Relaxed structures: Pbcm CaNb2O4(100) on Pm-3m BaSnO3(110)

1 cell of CaNb2O4(100) on 3 of BaSnO3(110), with [001] along [1-10]; the film is strained by +4.1% and +0.0% in the plane and −0.5% along its normal. The learned potential PET-MAD placed the film on the substrate, for up to three pairs of terminations. DFT then relaxed up to 6 Å on each side of the interface, with the rest of the substrate held and the rest of the film rigid, and the same atoms of each slab alone.

The strained slab of Pbcm CaNb2O4(100) alone (20 Ca, 40 Nb and 80 O atoms), relaxed in r2SCAN+rVV10:
140
Lattice="0 5.8312 0 -12.3698 0 0 0 0 40.32" pbc="T T F"
Nb -9.318 1.653 6.966
Nb -9.318 4.568 6.966
O -10.652 0.195 7.728
O -8.049 0.195 7.651
O -10.588 3.111 7.652
O -7.985 3.111 7.728
Ca -0.062 0.195 9.316
Ca -6.204 3.11 9.315
Nb -9.289 0.195 9.352
Nb -9.347 3.111 9.353
O -10.684 1.633 10.203
O -7.952 1.673 10.203
O -4.502 1.655 10.157
O -1.763 1.651 10.158
O -7.952 4.548 10.202
O -10.684 4.589 10.202
O -4.503 4.566 10.157
O -1.764 4.57 10.158
Nb -3.097 0.195 10.875
Nb -3.169 3.111 10.875
Ca -6.249 0.194 11.117
Ca -0.018 3.11 11.117
Nb -9.318 1.653 11.869
Nb -9.318 4.569 11.868
O -4.385 0.196 12.538
O -1.882 3.111 12.539
O -1.841 0.195 12.591
O -4.426 3.11 12.59
O -10.609 0.195 12.72
O -7.994 0.195 12.671
O -10.643 3.112 12.671
O -8.028 3.111 12.72
Nb -3.133 1.653 13.412
Nb -3.134 4.569 13.412
Ca -0.082 0.193 14.158
Ca -6.188 3.102 14.155
Nb -9.279 0.193 14.344
Nb -9.358 3.113 14.344
O -4.5 1.638 15.098
O -1.77 1.668 15.099
O -1.772 4.545 15.098
O -4.496 4.591 15.095
O -10.685 1.643 15.177
O -7.953 1.665 15.179
O -7.958 4.545 15.181
O -10.68 4.593 15.178
Nb -3.093 0.193 15.933
Nb -3.173 3.113 15.933
Ca -6.265 0.191 16.119
Ca -0.004 3.103 16.12
Nb -9.318 1.653 16.864
Nb -9.32 4.569 16.865
O -4.422 0.197 17.571
O -1.811 0.198 17.624
O -4.457 3.109 17.621
O -1.847 3.109 17.575
O -10.608 0.202 17.724
O -7.996 0.196 17.677
O -10.641 3.112 17.674
O -8.032 3.11 17.724
Nb -3.133 1.653 18.434
Nb -3.134 4.569 18.434
Ca -0.082 0.193 19.18
Ca -6.188 3.102 19.177
Nb -9.279 0.193 19.366
Nb -9.358 3.113 19.366
O -4.5 1.638 20.12
O -1.77 1.668 20.121
O -1.772 4.545 20.12
O -4.496 4.591 20.117
O -10.685 1.643 20.199
O -7.953 1.665 20.201
O -7.958 4.545 20.203
O -10.68 4.593 20.201
Nb -3.093 0.193 20.955
Nb -3.173 3.113 20.955
Ca -6.265 0.191 21.141
Ca -0.004 3.103 21.142
Nb -9.318 1.653 21.886
Nb -9.32 4.569 21.887
O -4.422 0.197 22.593
O -1.811 0.198 22.646
O -4.457 3.109 22.643
O -1.847 3.109 22.597
O -10.608 0.202 22.746
O -7.996 0.196 22.699
O -10.641 3.112 22.696
O -8.032 3.11 22.747
Nb -3.133 1.653 23.456
Nb -3.134 4.569 23.456
Ca -0.082 0.193 24.202
Ca -6.188 3.102 24.199
Nb -9.279 0.193 24.388
Nb -9.358 3.113 24.388
O -4.5 1.638 25.142
O -1.77 1.668 25.143
O -1.772 4.545 25.142
O -4.496 4.591 25.139
O -10.685 1.643 25.221
O -7.953 1.665 25.223
O -7.958 4.545 25.225
O -10.68 4.593 25.223
Nb -3.093 0.193 25.977
Nb -3.173 3.113 25.977
Ca -6.265 0.191 26.163
Ca -0.004 3.103 26.164
Nb -9.318 1.653 26.908
Nb -9.32 4.569 26.909
O -4.424 0.195 27.621
O -1.843 3.111 27.621
O -8.01 0.196 27.733
O -1.81 0.195 27.652
O -10.628 3.112 27.73
O -4.457 3.111 27.652
O -10.593 0.198 27.758
O -8.046 3.111 27.76
Nb -3.133 1.654 28.457
Nb -3.133 4.57 28.458
Ca -0.047 0.191 29.196
Ca -6.224 3.108 29.195
Nb -9.278 0.191 29.412
Nb -9.36 3.107 29.412
O -4.489 1.639 30.148
O -1.779 1.671 30.15
O -4.49 4.587 30.149
O -1.779 4.554 30.149
O -10.699 1.649 30.159
O -7.937 1.653 30.157
O -10.697 4.571 30.161
O -7.936 4.561 30.158
Ca -6.301 0.192 30.978
Nb -3.11 0.199 30.966
Ca -12.337 3.108 30.989
Nb -3.159 3.114 30.967
O -4.48 0.198 32.663
O -1.855 0.198 32.701
O -4.421 3.114 32.698
O -1.795 3.113 32.668
Nb -3.139 1.653 33.344
Nb -3.14 4.57 33.344

The interface (21 Ba, 20 Ca, 40 Nb, 143 O and 21 Sn atoms), relaxed in r2SCAN+rVV10:
245
Lattice="0 5.8312 0 -12.3698 0 0 0 0 61.44" pbc="T T F"
O -10.307 4.471 6.584
O -6.184 4.471 6.584
O -2.061 4.471 6.584
Ba -8.245 5.684 7.592
Ba -4.122 5.684 7.592
Ba 0.001 5.684 7.592
O -8.245 2.621 7.736
O -4.122 2.621 7.736
O 0.001 2.621 7.736
Sn -10.307 2.974 7.833
Sn -6.183 2.974 7.833
Sn -2.06 2.974 7.833
O -10.308 1.304 9.032
O -6.185 1.304 9.032
O -2.061 1.304 9.032
O -10.312 4.23 9.404
O -6.188 4.23 9.404
O -2.065 4.23 9.404
O -8.247 0.017 10.663
O -4.124 0.017 10.663
O -0.001 0.017 10.663
Ba -8.249 2.889 10.714
Ba -4.126 2.889 10.714
Ba -0.003 2.889 10.714
Sn -10.309 5.826 10.667
Sn -6.185 5.826 10.667
Sn -2.062 5.826 10.667
O -10.308 1.458 12.136
O -6.185 1.458 12.136
O -2.062 1.458 12.136
O -10.308 4.373 12.136
O -6.185 4.373 12.136
O -2.062 4.373 12.136
Ba -8.246 0 13.594
Ba -4.123 0 13.594
Ba 0 0 13.594
Sn -10.308 2.916 13.594
O -8.246 2.916 13.594
Sn -6.185 2.916 13.594
O -4.123 2.916 13.594
Sn -2.062 2.916 13.594
O 0 2.916 13.594
O -10.308 1.458 15.052
O -6.185 1.458 15.052
O -2.062 1.458 15.052
O -10.308 4.373 15.052
O -6.185 4.373 15.052
O -2.062 4.373 15.052
Sn -10.308 0 16.51
O -8.246 0 16.51
Sn -6.185 0 16.51
O -4.123 0 16.51
Sn -2.062 0 16.51
O 0 0 16.51
Ba -8.246 2.916 16.51
Ba -4.123 2.916 16.51
Ba 0 2.916 16.51
O -10.308 1.458 17.968
O -6.185 1.458 17.968
O -2.062 1.458 17.968
O -10.308 4.373 17.968
O -6.185 4.373 17.968
O -2.062 4.373 17.968
Ba -8.246 0 19.425
Ba -4.123 0 19.425
Ba 0 0 19.425
Sn -10.308 2.916 19.425
O -8.246 2.916 19.425
Sn -6.185 2.916 19.425
O -4.123 2.916 19.425
Sn -2.062 2.916 19.425
O 0 2.916 19.425
O -10.308 1.458 20.883
O -6.185 1.458 20.883
O -2.062 1.458 20.883
O -10.308 4.373 20.883
O -6.185 4.373 20.883
O -2.062 4.373 20.883
O -4.109 0.021 22.345
Sn -2.081 0.007 22.327
Ba -8.214 2.906 22.271
Ba -0.014 2.905 22.307
Sn -10.302 5.829 22.346
O -8.265 5.773 22.314
Sn -6.168 5.825 22.331
O -12.357 0.038 22.424
Ba -4.17 2.903 22.352
O -2.009 4.283 23.636
O -6.274 1.424 23.766
O -6.168 4.436 23.83
O -10.172 1.442 23.869
O -10.31 4.411 23.927
O -2.07 1.341 23.977
Ba -8.163 0.013 25.137
O -4.158 2.789 25.175
Sn -2.135 3.052 25.22
Ba -0.137 5.781 25.221
O -0.086 2.726 25.27
Sn -10.398 2.884 25.344
Sn -6.276 2.893 25.359
Ba -4.162 5.796 25.354
O -2.052 4.589 26.455
O -5.8 1.316 27.041
O -5.69 4.277 27.095
O -8.264 5.656 27.715
Nb -6.58 5.677 28.317
Nb -5.392 2.755 28.564
O -4.295 1.316 29.331
O -6.937 1.509 29.376
O -6.924 3.995 29.364
O -4.267 4.124 29.398
Ca -2.717 5.61 30.216
Ca -8.651 2.759 30.374
Nb -5.624 1.275 30.982
Nb -5.622 4.202 30.987
O -0.742 5.649 31.634
O -10.552 2.734 31.657
O -0.757 2.734 31.742
O -10.526 5.649 31.75
O -6.937 2.737 31.799
O -6.944 5.654 31.823
O -4.329 5.655 31.783
O -4.347 2.733 31.854
Nb -11.838 1.273 32.407
Nb -11.838 4.196 32.407
Ca -2.466 2.73 33.214
Ca -8.821 5.653 33.239
Nb -5.67 2.737 33.465
Nb -5.624 5.653 33.459
O -10.51 1.298 34.157
O -0.79 1.258 34.153
O -10.51 4.174 34.157
O -0.792 4.215 34.153
O -7.015 1.267 34.28
O -4.285 1.29 34.287
O -7.015 4.207 34.281
O -4.286 4.184 34.288
Nb -11.876 2.74 35.009
Nb -11.796 5.652 35.01
Ca -8.707 2.73 35.196
Ca -2.599 5.65 35.196
Nb -5.651 1.281 35.94
Nb -5.653 4.197 35.941
O -0.755 5.656 36.648
O -10.55 2.736 36.652
O -0.791 2.736 36.698
O -10.514 5.657 36.701
O -6.974 2.739 36.751
O -4.365 2.737 36.801
O -6.941 5.661 36.801
O -4.329 5.655 36.754
Nb -11.836 1.28 37.511
Nb -11.837 4.196 37.51
Ca -2.521 2.729 38.253
Ca -8.785 5.652 38.257
Nb -5.692 2.74 38.443
Nb -5.612 5.652 38.443
O -10.473 1.295 39.198
O -0.833 1.265 39.197
O -10.475 4.173 39.197
O -0.829 4.218 39.194
O -7.019 1.27 39.276
O -4.286 1.293 39.278
O -7.014 4.221 39.277
O -4.292 4.172 39.279
Nb -11.876 2.74 40.031
Nb -11.796 5.652 40.032
Ca -8.707 2.73 40.218
Ca -2.599 5.65 40.218
Nb -5.651 1.281 40.962
Nb -5.653 4.197 40.963
O -10.55 2.736 41.674
O -0.791 2.736 41.72
O -10.514 5.657 41.723
O -0.755 5.656 41.67
O -6.974 2.739 41.773
O -4.365 2.737 41.823
O -6.941 5.661 41.823
O -4.329 5.655 41.776
Nb -11.836 1.28 42.533
Nb -11.837 4.196 42.532
Ca -2.521 2.729 43.275
Ca -8.785 5.652 43.279
Nb -5.692 2.74 43.465
Nb -5.612 5.652 43.465
O -10.473 1.295 44.22
O -0.833 1.265 44.218
O -10.475 4.173 44.219
O -0.829 4.218 44.216
O -7.019 1.27 44.298
O -4.286 1.293 44.3
O -7.014 4.221 44.299
O -4.292 4.172 44.301
Nb -11.876 2.74 45.054
Nb -11.796 5.652 45.054
Ca -8.707 2.73 45.24
Ca -2.599 5.65 45.24
Nb -5.651 1.281 45.984
Nb -5.653 4.197 45.986
O -10.55 2.736 46.696
O -0.791 2.736 46.742
O -10.514 5.657 46.745
O -0.755 5.656 46.692
O -6.974 2.739 46.795
O -4.365 2.737 46.845
O -6.941 5.661 46.845
O -4.329 5.655 46.798
Nb -11.836 1.28 47.555
Nb -11.837 4.196 47.554
Ca -2.521 2.729 48.297
Ca -8.785 5.652 48.301
Nb -5.692 2.74 48.487
Nb -5.612 5.652 48.487
O -10.474 1.294 49.223
O -0.831 1.268 49.222
O -10.473 4.184 49.221
O -0.831 4.209 49.22
O -6.994 1.264 49.332
O -4.311 1.299 49.333
O -6.996 4.215 49.332
O -4.31 4.177 49.335
Nb -11.861 2.74 50.035
Nb -11.812 5.655 50.035
Ca -8.668 2.738 50.258
Ca -2.638 5.65 50.26
Nb -5.652 1.273 51.046
Nb -5.653 4.188 51.047
O -10.547 2.741 51.696
O -6.965 2.733 51.734
O -0.769 2.741 51.705
O -4.34 5.646 51.735
O -10.537 5.657 51.708
O -0.76 5.656 51.696
O -4.357 2.732 51.822
O -6.94 5.65 51.832
Nb -11.838 1.284 52.518
Nb -11.839 4.2 52.518
Ca -2.489 2.734 53.109
Ca -8.821 5.653 53.115
O -10.488 1.229 54.242
O -0.826 1.337 54.236
O -0.823 4.146 54.238
O -10.493 4.255 54.243
Nb -11.8 2.738 54.919
Nb -11.889 5.657 54.922

The strained slab of Pbcm CaNb2O4(100) alone (20 Ca, 40 Nb and 80 O atoms), relaxed in r2SCAN+rVV10:
140
Lattice="0 5.8312 0 -12.3698 0 0 0 0 40.32" pbc="T T F"
Nb -7.09 1.615 6.969
Nb -7.172 4.53 6.969
O -5.792 0.102 7.705
O -8.47 0.212 7.706
O -8.469 3.018 7.706
O -5.792 3.128 7.705
Ca -10.123 1.614 8.782
Ca -4.138 4.529 8.781
Nb -7.13 0.157 9.383
Nb -7.13 3.073 9.383
O -12.02 1.614 10.056
O -2.238 4.53 10.055
O -8.429 1.615 10.201
O -5.844 1.615 10.228
O -2.254 1.614 10.152
O -12.005 4.53 10.152
O -8.415 4.53 10.229
O -5.83 4.53 10.2
Nb -0.945 0.156 10.832
Nb -0.945 3.072 10.831
Ca -3.94 1.613 11.644
Ca -10.319 4.528 11.643
Nb -7.151 1.615 11.871
Nb -7.109 4.53 11.871
O -2.275 0.137 12.566
O -11.983 0.176 12.566
O -11.982 3.052 12.567
O -2.276 3.092 12.566
O -8.49 0.145 12.685
O -5.769 0.168 12.685
O -8.491 3.083 12.686
O -5.77 3.061 12.686
Nb -0.985 1.617 13.421
Nb -0.904 4.529 13.421
Ca -10.185 1.607 13.608
Ca -4.077 4.527 13.607
Nb -7.129 0.158 14.352
Nb -7.131 3.073 14.353
O -12.028 1.613 15.063
O -2.269 1.613 15.109
O -11.992 4.534 15.112
O -2.233 4.533 15.059
O -8.453 1.616 15.162
O -5.843 1.614 15.212
O -8.419 4.537 15.212
O -5.808 4.532 15.165
Nb -0.945 0.157 15.922
Nb -0.946 3.073 15.921
Ca -3.999 1.606 16.665
Ca -10.264 4.529 16.668
Nb -7.17 1.617 16.854
Nb -7.091 4.528 16.854
O -2.312 0.142 17.608
O -11.951 0.172 17.609
O -11.954 3.05 17.608
O -2.307 3.095 17.605
O -8.497 0.147 17.687
O -5.765 0.169 17.689
O -5.77 3.049 17.691
O -8.492 3.097 17.688
Nb -0.985 1.617 18.443
Nb -0.904 4.529 18.443
Ca -10.185 1.607 18.63
Ca -4.077 4.527 18.629
Nb -7.129 0.158 19.374
Nb -7.131 3.073 19.375
O -12.028 1.613 20.085
O -2.269 1.613 20.131
O -11.992 4.534 20.134
O -2.233 4.533 20.081
O -8.453 1.616 20.184
O -5.843 1.614 20.234
O -8.419 4.537 20.234
O -5.808 4.532 20.187
Nb -0.945 0.157 20.944
Nb -0.946 3.073 20.944
Ca -3.999 1.606 21.687
Ca -10.264 4.529 21.69
Nb -7.17 1.617 21.876
Nb -7.091 4.528 21.876
O -2.312 0.142 22.63
O -11.951 0.172 22.631
O -11.954 3.05 22.63
O -2.307 3.095 22.627
O -8.497 0.147 22.709
O -5.765 0.169 22.711
O -5.77 3.049 22.713
O -8.492 3.097 22.71
Nb -0.985 1.617 23.465
Nb -0.904 4.529 23.465
Ca -10.185 1.607 23.652
Ca -4.077 4.527 23.651
Nb -7.129 0.158 24.396
Nb -7.131 3.073 24.397
O -12.028 1.613 25.107
O -2.233 4.533 25.103
O -8.453 1.616 25.206
O -2.269 1.613 25.153
O -11.992 4.534 25.156
O -5.808 4.532 25.209
O -5.843 1.614 25.256
O -8.419 4.537 25.256
Nb -0.945 0.157 25.966
Nb -0.946 3.073 25.966
Ca -3.999 1.606 26.709
Ca -10.264 4.529 26.712
Nb -7.17 1.617 26.898
Nb -7.091 4.528 26.898
O -2.31 0.144 27.634
O -11.952 0.171 27.634
O -11.952 3.061 27.632
O -2.309 3.086 27.632
O -8.473 0.141 27.743
O -5.789 0.176 27.744
O -8.475 3.092 27.743
O -5.789 3.054 27.746
Nb -0.97 1.617 28.446
Nb -0.921 4.532 28.446
Ca -10.146 1.615 28.669
Ca -4.116 4.526 28.671
Nb -7.13 0.15 29.457
Nb -7.131 3.065 29.458
O -12.025 1.618 30.107
O -8.443 1.61 30.146
O -2.248 1.618 30.116
O -12.016 4.534 30.119
O -5.819 4.523 30.146
O -2.238 4.533 30.107
O -5.836 1.609 30.233
O -8.419 4.527 30.243
Nb -0.947 0.161 30.93
Nb -0.947 3.077 30.929
Ca -3.968 1.611 31.52
Ca -10.3 4.529 31.527
O -2.304 0.214 32.647
O -2.301 3.022 32.649
O -11.967 0.106 32.654
O -11.972 3.131 32.654
Nb -0.908 1.615 33.331
Nb -0.998 4.533 33.334
